Relaxed point defects in Y4Ni3Bi8 (P-42m)

Each is one defect in a periodic cell, named by the atoms that it adds and removes. Nearby atoms may have rearranged, and its site needn't be the most stable one. Unless it was free, the lattice is the bulk crystal's, which may come from another functional.

One Y vacancy (Bi32Ni12Y15), relaxed in r2SCAN+rVV10:
59
Lattice="-12.6651 0 0 6.3325 6.3325 9.3687 0 25.3302 18.7375" pbc="T T T"
Bi -8.037 1.532 1.315
Bi -1.32 1.446 1.421
Y -4.727 1.656 2.111
Bi -9.506 3.159 4.557
Bi 0.007 3.15 4.602
Bi -6.335 3.185 4.686
Bi -3.165 3.168 4.667
Bi -9.48 6.33 4.686
Bi -3.162 6.325 4.68
Bi 0.004 6.315 4.674
Y -7.928 7.927 7.235
Y -1.643 7.934 7.231
Bi 1.492 7.901 8.093
Bi -4.742 7.923 8.283
Ni -6.523 9.521 9.329
Ni -2.973 9.692 9.31
Ni 3.203 6.52 9.411
Ni 3.376 9.306 9.381
Ni -0.183 9.475 9.359
Ni -3.19 12.483 9.359
Bi 1.597 11.065 10.524
Bi -7.811 14.231 10.638
Bi -4.8 10.96 10.684
Y -7.968 11.056 11.488
Y -1.559 11.106 11.488
Y -11.077 14.253 11.478
Y -4.677 14.271 11.48
Bi -3.164 15.833 14.036
Bi -0.007 15.835 14.049
Bi 0.011 12.676 14.056
Bi -6.345 15.815 14.052
Bi 3.152 15.817 14.065
Bi -9.515 18.985 14.052
Y -4.674 17.353 16.538
Y -7.977 20.656 16.538
Y 1.602 17.355 16.599
Y -1.629 20.656 16.562
Bi 4.886 17.551 17.292
Bi -4.845 20.485 17.254
Bi -1.589 17.525 17.406
Bi 1.569 20.489 17.462
Ni -3.185 19.159 18.706
Ni -6.171 22.145 18.706
Ni 2.973 22.374 18.75
Ni -9.477 25.14 18.698
Ni -3.326 22.004 18.75
Ni 0.188 22.201 18.78
Bi 4.733 20.595 19.893
Bi -4.767 23.851 20.006
Bi 1.446 24.01 20.158
Y -7.942 23.694 20.857
Y -1.666 23.664 20.913
Bi 3.15 25.337 23.339
Bi -0.008 25.322 23.364
Bi 6.315 25.334 23.411
Y 1.659 30.034 25.93
Y -4.738 30.067 25.973
Bi -1.472 30.074 26.775
Bi 4.751 30.081 26.928

One Ni vacancy (Bi32Ni11Y16), relaxed in r2SCAN+rVV10:
59
Lattice="-12.6651 0 0 6.3325 6.3325 9.3687 0 25.3302 18.7375" pbc="T T T"
Bi -7.875 1.543 1.279
Bi -1.548 1.537 1.314
Y -4.751 1.59 2.148
Y -11.013 1.652 2.111
Bi -3.166 3.166 4.684
Bi 0.003 3.174 4.679
Bi -3.174 6.335 4.689
Bi -0.015 6.347 4.72
Y -7.914 7.923 7.221
Y -1.652 7.985 7.257
Bi -4.79 7.875 8.09
Bi 1.548 7.87 8.054
Ni 3.166 6.336 9.369
Ni -6.357 9.499 9.369
Ni 0.024 9.499 9.369
Ni 3.166 9.499 9.369
Ni -9.499 12.661 9.369
Bi -4.79 11.122 10.648
Bi 1.548 11.128 10.683
Bi -7.868 14.2 10.665
Bi -1.537 14.213 10.683
Y -1.652 11.013 11.48
Y -7.914 11.075 11.516
Y -4.742 14.247 11.516
Y -11.048 14.282 11.506
Bi -3.174 12.662 14.048
Bi -0.015 12.65 14.018
Bi -9.499 15.831 14.044
Bi -6.335 15.839 14.058
Bi -3.166 15.831 14.053
Bi 0.003 15.824 14.058
Bi -9.491 18.995 14.058
Bi 0.015 18.983 14.089
Y 1.652 17.345 16.626
Y -4.751 17.407 16.59
Y -7.923 20.579 16.59
Y -1.617 20.615 16.6
Bi -1.548 17.46 17.423
Bi -4.797 20.533 17.441
Bi 1.537 20.545 17.423
Bi 4.79 17.455 17.459
Ni 3.166 19.022 18.737
Ni -6.336 22.164 18.737
Ni -3.166 22.164 18.737
Ni 0.004 22.164 18.737
Ni 3.166 22.164 18.737
Ni -9.499 25.306 18.737
Bi -4.797 23.795 20.034
Bi 1.537 23.783 20.052
Y -7.923 23.748 20.885
Y -1.617 23.713 20.875
Bi 0.015 25.345 23.386
Bi 3.174 25.333 23.417
Bi -6.335 28.489 23.417
Bi 3.166 28.496 23.431
Y 1.617 30.046 25.969
Y -4.742 30.081 25.959
Bi -1.537 30.115 26.792
Bi 4.797 30.128 26.81

One Bi vacancy (Bi31Ni12Y16), relaxed in r2SCAN+rVV10:
59
Lattice="-12.6651 0 0 6.3325 6.3325 9.3687 0 25.3302 18.7375" pbc="T T T"
Bi -7.892 1.511 1.289
Bi -1.426 1.426 1.487
Y -4.724 1.624 2.148
Y -10.959 1.706 2.156
Bi -6.333 3.169 4.684
Bi -3.165 3.165 4.66
Bi -9.496 6.333 4.684
Bi -6.333 6.333 4.684
Bi -3.169 6.333 4.684
Bi 0 6.333 4.684
Y -1.624 7.941 7.221
Y -7.92 7.92 7.252
Bi 1.511 7.892 8.08
Bi -4.736 7.929 8.186
Ni -0.151 9.524 9.328
Ni -2.976 9.689 9.323
Ni -3.141 12.514 9.328
Ni 3.192 6.483 9.409
Ni 3.356 9.309 9.415
Ni -6.483 9.473 9.409
Bi 1.596 11.069 10.551
Bi -1.596 14.262 10.551
Bi -4.821 11.106 10.658
Bi -7.844 14.225 10.658
Y -7.957 11.057 11.517
Y -1.587 11.078 11.486
Y -11.078 14.252 11.486
Y -4.708 14.273 11.517
Bi -3.167 15.832 14.029
Bi 0 15.829 14.053
Bi 3.167 15.832 14.077
Bi -6.333 15.958 14.053
Bi -9.372 18.998 14.053
Bi -3.293 18.998 14.053
Bi 0 18.998 14.053
Y -4.626 17.291 16.581
Y 1.608 17.373 16.589
Y -1.608 20.622 16.589
Y -8.039 20.704 16.581
Bi 4.906 17.571 17.251
Bi -4.906 20.424 17.251
Bi -1.56 17.486 17.449
Bi 1.56 20.509 17.449
Ni -3.192 19.148 18.697
Ni -3.356 21.974 18.691
Ni -6.182 22.139 18.697
Ni 0.151 22.189 18.778
Ni 2.976 22.354 18.784
Ni -9.524 25.179 18.778
Bi -4.773 23.819 20.026
Bi 1.426 23.904 20.224
Y -1.706 23.624 20.894
Y -7.941 23.706 20.886
Bi 0 28.37 23.422
Bi 3.165 28.496 23.446
Y -4.745 30.076 25.989
Y 1.624 30.054 25.958
Bi -1.511 30.103 26.817
Bi 4.736 30.066 26.924
